Relaxed point defects in MgGa2O4 (Imma)

Each is one defect in a periodic cell, named by the atoms that it adds and removes. Nearby atoms may have rearranged, and its site needn't be the most stable one. Unless it was free, the lattice is the bulk crystal's, which may come from another functional.

Ni in place of one Mg atom (Ga24Mg11NiO48, atomic moments summing to 2 μB), relaxed in r2SCAN:
84
Lattice="8.722 2.9492 -4.1205 8.722 -2.9492 4.1205 2.9073 -8.8475 -4.1205" pbc="T T T"
O 11.629 -5.852 -6.281
Mg 10.19 -4.426 -6.176
O 8.726 -5.84 -6.079
O 14.536 -5.849 -6.08
Ga 5.821 -7.377 -5.232
Ga 11.632 -7.384 -5.225
O 4.279 -7.375 -4.119
O 7.352 -7.375 -4.115
O 10.094 -7.376 -4.112
O 13.166 -7.378 -4.111
O 15.909 -7.374 -4.116
Ga 8.722 -5.9 -4.121
Ga 14.531 -5.9 -4.124
O 7.349 -4.424 -4.13
O 10.091 -4.425 -4.127
O 13.165 -4.424 -4.123
O 15.902 -4.424 -4.13
Ga 8.72 -2.95 -4.123
O 7.349 -1.476 -4.115
O 10.093 -1.475 -4.114
Ga 8.72 -0.002 -4.122
O 10.094 1.469 -4.131
Ga 5.811 -4.416 -3.016
Ga 11.623 -4.423 -3.01
Ga 17.44 -4.424 -3.013
Ga 11.627 1.468 -3.015
O 8.717 -8.792 -2.16
O 14.539 -8.791 -2.16
O 2.907 -5.951 -2.163
O 8.717 -5.96 -2.163
O 14.535 -5.957 -2.163
O 2.907 -2.891 -2.161
O 8.721 -2.893 -2.162
O 14.534 -2.893 -2.162
O 8.722 -0.064 -2.162
Ni 4.361 -7.375 -2.061
Mg 7.252 -7.375 -2.066
Mg 10.171 -7.376 -2.057
Mg 13.082 -7.374 -2.061
Mg 15.994 -7.372 -2.064
Mg 4.361 -1.475 -2.061
Mg 7.268 -1.476 -2.061
Mg 10.175 -1.477 -2.06
Mg 13.084 -1.475 -2.059
O 11.63 -8.791 -1.959
O 11.626 -5.957 -1.962
O 17.448 -5.957 -1.962
O 5.814 -5.948 -1.961
O 5.814 -2.888 -1.959
O 11.63 -2.891 -1.959
O 17.441 -2.891 -1.961
O 5.814 -0.059 -1.96
O 11.629 -0.062 -1.96
Ga 8.725 -10.325 -1.108
Ga 2.909 -4.421 -1.107
Ga 8.719 -4.427 -1.112
Ga 14.534 -4.425 -1.11
O 10.263 -10.324 0.009
Ga 11.634 -8.849 0.002
O 10.256 -7.375 -0.005
O 12.999 -7.371 -0.01
Ga 5.808 -5.897 -0.004
Ga 11.625 -5.9 -0.001
O 4.442 -4.422 0.009
O 7.185 -4.424 0.005
O 10.256 -4.425 0.004
O 12.998 -4.426 0.006
Ga 5.816 -2.95 0.001
Ga 11.629 -2.95 -0.001
O 4.443 -1.477 -0.008
O 7.187 -1.476 -0.006
O 10.259 -1.475 -0.007
O 13.002 -1.477 -0.005
O 16.073 -1.477 -0.006
Ga 0.006 -0.004 0.003
Ga 5.816 -0.002 0.001
Ga 11.633 -0.001 0
Ga 8.724 -1.476 1.109
Ga 14.539 -1.474 1.111
O 5.817 -3.01 1.96
O 11.628 -3.011 1.958
Mg 7.268 -4.425 2.06
Mg 10.174 -4.426 2.058
O 8.724 -3.008 2.161

Ni in place of one Mg atom (Ga24Mg11NiO48, charge -2), loosely relaxed in r2SCAN:
84
Lattice="8.722 2.9492 -4.1205 8.722 -2.9492 4.1205 2.9073 -8.8475 -4.1205" pbc="T T T"
O 11.397 -5.936 -6.429
Mg 10.139 -4.387 -6.202
O 14.564 -5.919 -6.063
O 8.682 -5.84 -6.088
Ni 12.484 -5.019 -5.268
Ga 5.815 -7.397 -5.23
Ga 11.679 -7.292 -5.132
O 4.276 -7.382 -4.209
Ga 8.723 -8.834 -4.117
O 13.258 -7.503 -4.053
O 7.348 -7.381 -4.122
O 10.068 -7.378 -4.093
O 15.953 -7.406 -4.102
Ga 8.685 -5.894 -4.119
Ga 14.589 -5.927 -4.123
O 7.304 -4.408 -4.135
O 9.918 -4.384 -4.117
Ga 8.665 -2.92 -4.125
O 10.08 -1.453 -4.107
O 7.342 -1.443 -4.106
Ga 8.73 0.035 -4.096
O 10.119 1.471 -4.149
O 13.406 -4.348 -3.852
Ga 11.588 -4.508 -3.142
Ga 5.802 -4.411 -2.999
Ga 17.475 -4.411 -3.025
Ga 11.641 1.452 -3.011
O 8.698 -8.784 -2.168
O 14.565 -8.822 -2.155
O 8.707 -5.965 -2.156
O 2.841 -5.923 -2.154
O 2.929 -2.884 -2.172
Mg 7.162 -7.378 -2.096
Mg 13.097 -7.393 -2.052
Mg 15.984 -7.385 -2.052
O 14.567 -5.989 -2.132
O 8.7 -2.864 -2.144
O 14.602 -2.852 -2.149
Mg 4.378 -1.465 -2.082
Mg 10.182 -1.481 -2.067
Mg 13.096 -1.521 -2.092
O 8.744 -0.015 -2.12
O 11.629 -8.789 -1.961
Mg 10.159 -7.387 -2.041
O 11.621 -5.979 -1.957
O 17.405 -5.934 -1.969
O 5.83 -2.854 -1.964
O 11.615 -2.946 -2.006
O 17.471 -2.884 -1.959
Mg 7.283 -1.432 -2.046
O 11.659 -0.102 -1.977
O 5.823 -0.04 -1.967
O 5.884 -5.879 -1.947
Ga 14.541 -4.412 -1.157
Ga 8.736 -10.314 -1.123
Ga 2.908 -4.43 -1.11
Ga 8.726 -4.422 -1.132
Ga 5.876 -5.866 -0.057
O 16.076 -1.479 -0.053
Ga 11.687 -11.747 -0.039
O 10.256 -10.297 -0.025
O 7.255 -7.381 -0.03
O 10.281 -7.376 -0.008
O 13.009 -7.367 -0.01
Ga 11.634 -5.915 -0.018
O 4.456 -4.394 -0.004
O 7.218 -4.385 0.014
O 10.258 -4.44 -0.005
O 13.016 -4.433 -0.016
Ga 11.637 -2.984 -0.047
Ga 5.819 -2.934 -0.007
O 4.455 -1.468 -0.029
O 7.195 -1.458 0.001
O 10.277 -1.514 -0.019
O 13.026 -1.507 -0.03
Ga 11.681 -0.047 0.003
Ga 11.71 -8.878 0.056
Ga 8.748 -1.46 1.104
Ga 14.579 -1.458 1.093
O 5.82 -3.002 1.947
O 11.648 -3.022 1.928
Mg 10.195 -4.43 2.046
Mg 7.292 -4.41 2.052
O 8.739 -3.013 2.126

La in place of one Mg atom (Ga24LaMg11O48, charge +2, atomic moments summing to 0.9 μB), relaxed in r2SCAN:
84
Lattice="8.722 2.9492 -4.1205 8.722 -2.9492 4.1205 2.9073 -8.8475 -4.1205" pbc="T T T"
O 11.405 -5.992 -6.337
Mg 10.031 -4.434 -6.24
La 13.058 -4.431 -6.158
O 8.672 -5.875 -6.077
O 14.741 -5.975 -6.025
Ga 5.845 -7.377 -5.301
Ga 11.585 -7.478 -5.18
O 4.189 -7.375 -4.341
O 10.136 -4.43 -4.168
O 7.308 -7.377 -4.082
O 10.057 -7.383 -4.11
O 15.935 -7.411 -4.075
O 13.169 -7.336 -4.14
Ga 8.72 -5.905 -4.122
O 7.382 -4.428 -4.13
O 15.924 -4.427 -4.103
Ga 8.735 -2.947 -4.114
O 7.358 -1.484 -4.104
O 10.085 -1.462 -4.096
Ga 8.709 -0.009 -4.114
O 10.079 1.507 -4.109
Ga 14.64 -5.942 -4.005
Ga 14.628 -2.922 -4.01
O 13.257 -4.432 -3.877
Ga 5.848 -4.342 -3.061
Ga 11.652 1.388 -3.052
Ga 17.473 -4.413 -2.988
Ga 11.59 -4.429 -2.935
O 8.756 -8.805 -2.167
O 14.518 -8.783 -2.18
O 8.761 -5.935 -2.168
O 2.68 -5.821 -2.221
O 2.905 -2.868 -2.161
O 8.723 -2.905 -2.166
O 8.718 -0.09 -2.162
Mg 10.185 -7.354 -2.094
Mg 13.077 -7.378 -2.063
O 14.559 -5.995 -2.087
O 14.562 -2.876 -2.098
Mg 4.365 -1.468 -2.076
Mg 7.265 -1.483 -2.063
Mg 13.078 -1.492 -2.053
O 11.601 -8.767 -2.036
Mg 7.391 -7.375 -2.015
Mg 15.969 -7.409 -2.024
O 17.396 -5.952 -1.957
O 5.811 -2.876 -1.964
Mg 10.166 -1.49 -2.049
O 5.81 -0.059 -1.96
O 11.626 -0.089 -1.964
O 11.636 -5.976 -1.943
O 6.016 -5.831 -1.911
O 11.618 -2.885 -1.947
O 17.457 -2.887 -1.948
Ga 8.688 -10.342 -1.137
Ga 8.737 -4.411 -1.097
Ga 14.541 -4.43 -1.078
Ga 2.877 -4.34 -1.069
Ga 11.528 -8.817 -0.119
O 10.238 -10.331 -0.023
O 12.989 -7.42 0.015
O 10.226 -7.347 -0.048
Ga 11.631 -5.896 0.009
O 4.451 -4.47 -0.015
O 7.209 -4.41 0.026
O 10.267 -4.427 0.003
O 12.999 -4.436 0.002
Ga 5.819 -2.951 -0.012
Ga 11.626 -2.953 0
O 4.444 -1.497 -0.028
O 7.171 -1.477 -0.021
O 10.252 -1.471 -0.008
O 12.986 -1.481 -0.007
O 16.043 -1.499 -0.032
Ga 5.795 -0.013 -0.01
Ga 11.622 -0.013 -0.012
Ga 8.71 -1.483 1.072
Ga 14.516 -1.501 1.093
O 5.797 -3.022 1.943
O 11.633 -3.022 1.946
Mg 7.267 -4.428 2.057
Mg 10.176 -4.416 2.05
O 8.694 -3.032 2.098
Ga 8.633 -2.986 4.008

La in place of one Mg atom (Ga52LaMg25O104, charge +1), loosely relaxed in r2SCAN:
182
Lattice="-2.9073 -2.9492 12.3615 -8.722 8.8475 4.1205 -5.8146 -11.7966 0" pbc="T T T"
Ga -2.921 -1.478 1.108
O -6.043 -8.765 1.901
Mg -7.412 -10.322 2.007
O -5.813 -5.806 1.953
O -5.811 -3 1.967
O -5.838 0.057 1.964
Mg -7.271 -4.407 2.058
Mg -4.359 -4.404 2.065
Mg -4.411 1.474 2.075
O -8.79 -8.897 2.16
O -8.709 -5.841 2.159
O -2.9 -2.999 2.168
O -2.975 0.051 2.164
Ga -5.851 -7.29 3.041
Ga -5.816 -1.47 3.015
Ga -5.814 4.421 3.009
O -7.319 -10.32 4.083
Ga -8.731 -8.842 4.117
O -10.1 -7.367 4.132
O -7.366 -7.361 4.145
O -4.27 -7.404 4.108
Ga -8.724 -5.896 4.121
O -13.174 -4.395 4.131
O -10.08 -4.431 4.098
O -7.347 -4.426 4.11
O -4.279 -4.428 4.117
Ga -2.918 -2.951 4.131
Ga -8.714 -2.95 4.122
O -7.358 -1.473 4.121
O -4.284 -1.476 4.135
O -1.55 -1.483 4.147
Ga -8.715 0.006 4.115
Ga -2.914 -0.003 4.125
O -10.078 1.486 4.092
O -7.344 1.478 4.105
O -4.271 1.475 4.12
Ga -8.709 2.952 4.109
O -10.095 4.416 4.125
O -7.35 4.429 4.125
Ga -8.73 5.887 4.111
O -10.124 -1.473 4.157
Ga -11.597 -4.503 5.203
Ga -5.816 -4.419 5.231
Ga -5.812 1.474 5.225
Ga -11.591 1.555 5.199
Ga -5.856 -10.319 5.303
O -14.759 -3.026 6.022
O -8.717 -8.794 6.072
O -8.736 -5.953 6.083
O -8.656 -2.898 6.081
O -2.906 -2.893 6.089
O -2.893 -0.051 6.08
O -8.654 -0.05 6.076
O -8.729 3 6.073
O -8.72 5.813 6.07
Mg -10.174 -7.387 6.184
Mg -7.281 -7.365 6.19
Mg -4.363 -7.369 6.185
La -13.086 -1.464 6.186
Mg -10.035 -1.474 6.232
Mg -7.218 -1.472 6.166
Mg -4.346 -1.471 6.184
Mg -10.175 4.424 6.181
Mg -7.271 4.405 6.177
O -5.825 -8.769 6.299
O -11.632 -5.988 6.289
O -5.821 -5.959 6.27
O -11.411 -3.024 6.338
O -5.793 -2.889 6.278
O -5.79 -0.055 6.276
O -11.401 0.08 6.339
O -11.632 3.036 6.292
O -5.818 3.002 6.276
Ga -8.724 -10.318 7.136
Ga -8.713 -4.427 7.138
Ga -8.707 1.478 7.132
Ga -14.572 -4.5 7.161
O -10.264 -10.311 8.233
O -7.183 -10.316 8.242
O -10.258 -7.381 8.235
O -7.195 -7.37 8.234
Ga -11.626 -5.915 8.247
Ga -5.824 -5.901 8.229
O -12.993 -4.395 8.23
O -7.181 -4.424 8.246
O -4.452 -4.435 8.232
Ga -5.809 -2.952 8.233
O -7.174 -1.473 8.231
O -4.446 -1.473 8.228
Ga -5.809 0.006 8.232
O -7.18 1.477 8.247
Ga -11.622 2.961 8.25
Ga -5.823 2.953 8.233
O -10.257 4.433 8.237
O -7.194 4.428 8.23
Ga -5.818 -8.836 8.253
O -10.221 -4.464 8.298
Ga -11.522 -2.992 8.34
O -10.223 -1.475 8.267
Ga -11.515 0.042 8.342
O -10.214 1.515 8.297
O -12.912 -1.474 8.484
Ga -2.913 -1.475 9.332
Ga -8.724 -7.37 9.351
Ga -8.673 -1.476 9.381
Ga -8.723 4.419 9.354
O -11.639 -8.895 10.188
O -5.818 -8.905 10.207
O -5.826 -5.851 10.187
O -11.636 -5.845 10.2
O -5.821 -3.014 10.19
O -5.819 0.065 10.191
O -11.635 2.894 10.201
O -8.757 -11.705 10.34
Mg -10.192 -10.286 10.262
Mg -7.269 -10.317 10.295
Mg -10.159 -4.46 10.341
Mg -4.379 -4.459 10.262
Mg -13.081 -4.427 10.308
Mg -7.268 -4.432 10.3
O -11.592 -3.04 10.262
O -2.944 -3.041 10.34
O -11.592 0.093 10.263
Mg -10.157 1.511 10.342
Mg -7.267 1.482 10.302
Mg -10.179 7.364 10.314
O -8.715 -8.901 10.404
O -8.712 -5.852 10.416
O -14.533 -5.839 10.396
O -14.543 -3.025 10.416
O -8.715 -3.015 10.411
O -8.714 0.064 10.411
O -8.71 2.9 10.416
Ga -5.861 -1.475 11.22
Ga -11.63 -7.376 11.253
Ga -5.816 -7.368 11.251
Ga -11.622 -1.473 11.27
Ga -11.629 4.424 11.258
Ga -8.832 -11.754 12.261
O -10.132 -10.28 12.303
O -4.321 -4.463 12.306
Ga -3.015 -2.992 12.263
O -4.313 -1.475 12.334
O -7.358 -10.352 12.374
Ga -8.726 -8.832 12.357
O -13.158 -7.375 12.37
O -10.094 -7.364 12.368
O -7.343 -7.378 12.375
Ga -14.532 -5.908 12.35
Ga -8.713 -5.902 12.372
O -15.904 -4.428 12.364
O -13.167 -4.427 12.361
O -10.085 -4.433 12.37
O -7.355 -4.426 12.355
Ga -8.725 -2.954 12.37
Ga -14.537 -2.948 12.362
O -13.169 -1.468 12.359
O -10.088 -1.476 12.374
O -7.359 -1.476 12.372
Ga -8.725 0.004 12.369
O -13.17 1.48 12.356
O -10.084 1.485 12.37
O -7.354 1.476 12.356
Ga -8.712 2.952 12.374
O -10.089 4.419 12.365
Ga -11.638 -10.316 13.466
Ga -11.625 -4.425 13.466
Ga -11.63 1.477 13.464
O -14.528 -5.975 14.304
O -14.531 -2.872 14.307
O -8.743 -0.058 14.324
O -8.716 3.011 14.332
Mg -13.072 -7.379 14.414
Mg -13.079 -1.464 14.408
Mg -10.19 -1.476 14.417
Mg -10.174 4.42 14.416
O -11.635 -5.949 14.53
O -11.642 -2.895 14.522
O -11.631 -0.054 14.512
O -11.624 3.005 14.521
Ga -14.498 -4.425 15.3
O -16.16 -4.425 16.243

One interstitial He atom (Ga4HeMg2O8), relaxed in r2SCAN with the lattice free:
15
Lattice="5.8252 0 0 11.6504 -5.983 -0.0641 -20.3882 8.9298 -4.0611" pbc="T T T"
Ga 0 1.552 -2.986
O 2.913 -0.107 -2.228
O -2.913 3.009 -2.184
O 0 -0.033 -1.98
Mg -10.194 4.479 -2.05
Mg -7.282 4.479 -2.05
O -5.825 3.083 -1.936
Ga -2.913 1.424 -1.177
O 10.281 -4.506 -0.083
O 13.02 -4.506 -0.083
Ga 5.825 -2.978 -0.051
He 8.738 -2.977 -0.051
O 4.456 -1.448 -0.019
O 7.194 -1.448 -0.019
Ga 0 0.014 -0.019

One interstitial Na atom (Ga24Mg12NaO48), relaxed in r2SCAN with the lattice free:
85
Lattice="8.8329 -3.0046 -4.1103 -17.6385 11.9649 16.5371 0.0634 -5.9023 8.2783" pbc="T T T"
Mg 4.409 -1.482 -2.027
O 7.348 -4.513 0.017
Ga 6.009 -3.069 -0.009
O 4.497 -1.516 0.167
Ga 2.731 -1.446 1.018
O 0.005 0.04 1.967
Mg 1.474 1.474 2.094
O 3.136 -2.934 2.159
O 2.953 0.023 2.181
Ga 0.068 -1.49 3.04
O 4.395 -4.454 4.14
O -1.544 1.486 4.145
O 7.499 -7.441 4.185
Ga 2.966 -3.001 4.209
O 1.595 -1.502 4.179
Ga -0.004 1.467 5.301
O -2.896 -0.144 6.031
O 3.005 -5.998 6.142
O 3.014 -2.912 6.149
O -3.021 2.993 6.06
Mg -1.39 -1.485 6.234
Mg 1.537 -1.487 6.247
O 0.075 -2.915 6.322
O 0.083 -0.074 6.332
Ga -3.896 1.332 6.394
Ga 3.004 -4.452 7.205
O -4.54 1.494 8.209
Na -2.683 2.597 8.167
O 1.438 -4.461 8.303
Ga 0.076 -2.961 8.295
O -1.293 -1.49 8.294
Ga -5.922 3.004 8.307
O -7.253 4.477 8.283
O -4.449 4.458 8.29
Ga -5.851 5.952 8.296
Ga -2.865 -1.423 9.365
O -5.804 2.922 10.25
O 0.087 -3.013 10.276
O -5.829 6.026 10.272
Mg -10.283 7.452 10.33
Mg -1.381 -4.381 10.361
O -2.883 -2.974 10.447
O -2.848 0.11 10.445
Mg -4.345 1.5 10.363
O -8.821 6.026 10.443
Ga -5.77 4.467 11.307
Ga -2.84 -2.882 12.379
O -1.469 -1.456 12.443
O -4.255 -1.427 12.405
Ga -2.86 0.037 12.42
O -7.359 1.517 12.413
O -4.236 1.518 12.416
Ga -8.715 2.99 12.445
Ga -8.688 5.889 12.418
O -10.248 7.471 12.422
O -7.239 4.495 12.455
O -9.871 4.443 12.563
Ga -5.803 1.523 13.527
Ga -11.761 7.621 13.599
O -8.637 5.945 14.426
Mg -4.358 -1.401 14.463
O -8.667 3.036 14.45
Mg -10.117 4.473 14.529
Mg -7.23 4.473 14.502
O -11.677 5.961 14.526
O -5.811 -0.011 14.597
O -5.776 3.057 14.607
O -11.745 9.115 14.63
Ga -8.715 1.512 15.47
O -10.295 4.514 16.545
Ga -11.672 5.973 16.535
O -13.037 7.447 16.512
O -16.349 10.47 16.454
O -7.158 1.524 16.578
Ga -8.744 4.52 17.673
O -11.691 2.971 18.506
O -11.658 6.031 18.515
Mg -7.293 1.545 18.593
Mg -13.137 7.393 18.595
O -8.764 2.978 18.716
Ga -11.682 4.507 19.583
Ga -8.817 3.048 20.688
O -13.231 4.527 20.706
Ga -14.606 6.012 20.695
O -15.996 7.507 20.675

One interstitial F atom (FGa24Mg12O48, net moment 1 μB), relaxed in r2SCAN with the lattice free:
85
Lattice="-8.7779 2.9636 4.1692 -17.5558 0 0 0 -5.8678 8.2958" pbc="T T T"
O -11.702 0.072 1.92
O -5.872 0.072 1.92
O -17.565 -0.015 1.984
O -8.787 0.105 1.988
O -14.629 0.058 2.142
O -2.945 0.058 2.142
Ga -11.724 -1.453 2.988
Ga -5.851 -1.453 2.988
Ga -17.565 -1.344 3.275
Ga -8.787 -0.035 3.844
Ga -14.597 -2.932 4.147
Ga -2.978 -2.932 4.147
O -10.166 -1.46 4.077
O -7.409 -1.46 4.077
O -13.228 -1.45 4.141
O -4.347 -1.45 4.141
Ga -20.543 0.035 4.14
Ga -14.588 0.035 4.14
O -21.89 1.494 4.12
O -19.12 1.485 4.106
O -16.011 1.485 4.106
O -13.241 1.494 4.12
O -10.162 1.485 4.055
O -7.412 1.485 4.055
O -19.213 -1.367 4.207
O -15.918 -1.367 4.207
Ga -23.452 1.507 5.231
Ga -17.565 1.477 5.187
Ga -11.678 1.507 5.231
F -8.787 -0.06 5.688
O -14.624 -2.862 6.116
O -2.951 -2.862 6.116
O -8.787 -2.832 6.108
O -20.531 -0.013 6.116
O -14.599 -0.013 6.116
Mg -10.253 -1.452 6.223
Mg -7.321 -1.452 6.223
Mg -19.057 -1.433 6.249
Mg -16.074 -1.433 6.249
Mg -13.159 -1.43 6.203
Mg -4.415 -1.43 6.203
O -11.724 -2.861 6.286
O -5.851 -2.861 6.286
O -23.476 -0.006 6.324
O -17.565 -0.019 6.295
O -11.654 -0.006 6.324
O -17.565 -2.838 6.382
Ga -14.654 -4.411 7.144
Ga -2.921 -4.411 7.144
Ga -8.787 -4.395 7.15
O -8.787 -0.21 7.848
O -10.349 -4.387 8.242
O -7.225 -4.387 8.242
O -18.943 -4.423 8.293
O -16.188 -4.423 8.293
O -13.111 -4.402 8.272
O -4.464 -4.402 8.272
Ga -17.565 -2.924 8.297
Ga -11.794 -2.931 8.26
Ga -5.781 -2.931 8.26
O -10.509 -1.508 8.336
O -7.066 -1.508 8.336
O -21.98 -1.43 8.261
O -18.935 -1.427 8.303
O -16.195 -1.427 8.303
O -13.15 -1.43 8.261
Ga -17.565 0.031 8.289
Ga -20.48 -1.431 9.409
Ga -14.65 -1.431 9.409
Ga -8.787 -1.348 9.376
Mg -19.033 -4.408 10.347
Mg -16.097 -4.408 10.347
Mg -13.182 -4.395 10.344
Mg -4.393 -4.395 10.344
Mg -10.264 -4.323 10.285
Mg -7.311 -4.323 10.285
O -23.376 -2.973 10.253
O -17.565 -2.98 10.259
O -11.754 -2.973 10.253
O -8.787 -2.917 10.415
O -20.486 -2.972 10.456
O -14.645 -2.972 10.456
Ga -20.488 -2.902 12.42
Ga -14.643 -2.902 12.42
Ga -8.787 -2.931 12.414

One interstitial P atom (Ga24Mg12O48P), relaxed in r2SCAN with the lattice free:
85
Lattice="8.9015 3.0291 4.1167 -17.8109 -0.0919 0.0829 -0.0701 -5.9195 8.2827" pbc="T T T"
O -5.923 0.094 1.987
O 0.03 0.112 1.97
O -2.954 -0.005 2.091
O -11.627 0.081 2.093
O -8.823 0.094 2.186
O -14.796 0.015 2.263
Ga -5.971 -1.462 3.018
Ga -0.095 -1.431 2.996
P -11.591 -0.635 3.562
Ga -3.002 -0.064 4.041
O -4.425 -1.543 4.075
O -1.619 -1.517 4.101
O -10.166 -1.28 4.124
O -4.31 1.518 4.148
O -1.581 1.49 4.131
O 1.52 1.554 4.138
O 4.255 1.566 4.126
Ga -8.883 -2.97 4.159
O -7.494 -1.455 4.191
O 1.353 -1.422 4.185
Ga -8.737 0.104 4.189
Ga 2.825 0.078 4.175
O -7.412 1.539 4.156
O -10.15 1.563 4.165
Ga -15.195 -3.007 4.37
O -13.938 -1.604 4.436
Ga 5.933 1.4 5.099
Ga -5.883 1.551 5.256
Ga -0.041 1.561 5.267
O -3.06 -0.305 5.919
O -2.993 -2.976 6.088
O -8.947 -2.882 6.115
Mg -4.518 -1.676 6.082
O 2.848 0.014 6.147
Mg -7.438 -1.466 6.231
Mg -1.52 -1.487 6.181
O -8.876 -0.039 6.154
O -14.991 -3 6.303
O -6.014 -2.916 6.326
O -0.049 -2.858 6.318
Mg -10.391 -1.474 6.298
Mg 1.393 -1.397 6.253
Mg 4.329 -1.444 6.277
O 5.89 -0.056 6.33
O -0.078 0.022 6.339
O -11.908 -2.92 6.357
O -5.81 0.02 6.388
Ga -3.009 -4.467 7.194
Ga -8.959 -4.448 7.178
Ga -14.889 -4.548 7.301
Ga -3.882 0.52 7.332
O -4.413 -1.23 8.212
Ga 5.908 0.035 8.244
Ga -6.017 -5.926 8.305
Ga -0.025 -5.84 8.278
O -10.518 -4.475 8.306
O -7.393 -4.432 8.291
O -4.602 -4.41 8.271
O -1.433 -4.388 8.276
O 1.347 -4.404 8.31
Ga -11.92 -3.008 8.338
Ga -6.024 -3.002 8.278
Ga -0.058 -2.908 8.29
O -10.511 -1.532 8.335
O -7.404 -1.494 8.292
O 4.486 -1.466 8.292
O -1.415 -1.385 8.274
O 1.338 -1.421 8.295
O -13.271 -4.541 8.382
Ga 2.911 -1.451 9.371
Ga -2.943 -1.449 9.432
Ga -8.984 -1.449 9.452
O -5.938 -2.981 10.233
O 5.904 -2.976 10.243
Mg -4.479 -4.447 10.328
Mg -1.541 -4.448 10.335
O -0.071 -2.965 10.25
Mg -7.432 -4.404 10.366
Mg 1.419 -4.385 10.359
Mg -10.322 -4.346 10.355
Mg 4.389 -4.348 10.355
O -3.006 -3.012 10.433
O 2.893 -2.964 10.441
O -8.882 -2.972 10.487
Ga -2.972 -2.96 12.392

One interstitial B atom (BGa24Mg12O48), relaxed in r2SCAN with the lattice free:
85
Lattice="-8.7789 3.0288 4.1719 -17.5579 0 0 0 -5.9098 8.2384" pbc="T T T"
O -17.557 0.107 2.016
O -11.682 0.093 1.985
O -5.874 0.093 1.985
O -8.778 -0.197 2.138
Mg -10.246 1.51 2.145
Mg -7.309 1.51 2.145
O -14.583 0.131 2.201
O -2.973 0.131 2.201
Ga -11.708 -1.501 2.946
Ga -5.847 -1.501 2.946
Ga -17.557 -1.318 3.254
B -8.778 -0.715 3.485
O -10.012 -1.571 3.893
O -7.543 -1.571 3.893
O -13.207 -1.473 4.107
O -4.349 -1.473 4.107
Ga -20.54 0.051 4.146
Ga -14.573 0.051 4.146
O -19.14 1.521 4.126
O -15.973 1.521 4.126
O -19.187 -1.429 4.167
O -15.926 -1.429 4.167
O -21.847 1.577 4.168
O -13.266 1.577 4.168
O -10.247 1.823 4.228
O -7.308 1.823 4.228
Ga -8.778 0.722 4.766
Ga -17.557 1.367 5.12
Ga -23.333 1.63 5.326
Ga -11.78 1.63 5.326
O -14.594 -2.894 6.066
O -8.778 -2.869 6.053
O -2.961 -2.894 6.066
O -20.523 -0.026 6.099
O -14.59 -0.026 6.099
Mg -19.056 -1.486 6.195
Mg -16.057 -1.486 6.195
Mg -13.137 -1.454 6.177
Mg -4.419 -1.454 6.177
Mg -10.217 -1.43 6.192
Mg -7.339 -1.43 6.192
O -17.557 -0.132 6.22
O -17.557 -2.91 6.262
O -11.663 -2.866 6.257
O -5.892 -2.866 6.257
O -23.445 0.014 6.271
O -11.668 0.014 6.271
O -8.778 0.087 6.486
Ga -14.604 -4.425 7.128
Ga -8.778 -4.421 7.142
Ga -2.952 -4.425 7.128
Ga -11.687 -5.881 8.239
Ga -5.868 -5.881 8.239
Ga -17.557 -5.688 8.182
O -22.043 -1.423 8.243
O -13.07 -1.423 8.243
O -13.06 -4.396 8.259
O -10.303 -4.412 8.288
O -7.252 -4.412 8.288
O -4.495 -4.396 8.259
O -18.948 -4.329 8.259
O -16.165 -4.329 8.259
Ga -17.557 -2.894 8.262
Ga -11.683 -2.912 8.262
Ga -5.872 -2.912 8.262
O -18.952 -1.451 8.252
O -16.161 -1.451 8.252
O -10.336 -1.434 8.259
O -7.219 -1.434 8.259
Ga -17.557 -0.093 8.274
Ga -23.395 0.067 8.267
Ga -11.719 0.067 8.267
Ga -20.509 -1.397 9.383
Ga -14.604 -1.397 9.383
Ga -8.778 -1.415 9.358
O -23.421 -2.945 10.241
O -17.557 -2.933 10.245
O -11.693 -2.945 10.241
Mg -21.963 -4.353 10.332
Mg -19.04 -4.368 10.324
Mg -16.074 -4.368 10.324
Mg -13.15 -4.353 10.332
O -8.778 -2.975 10.438
O -20.491 -2.925 10.444
O -14.622 -2.925 10.444
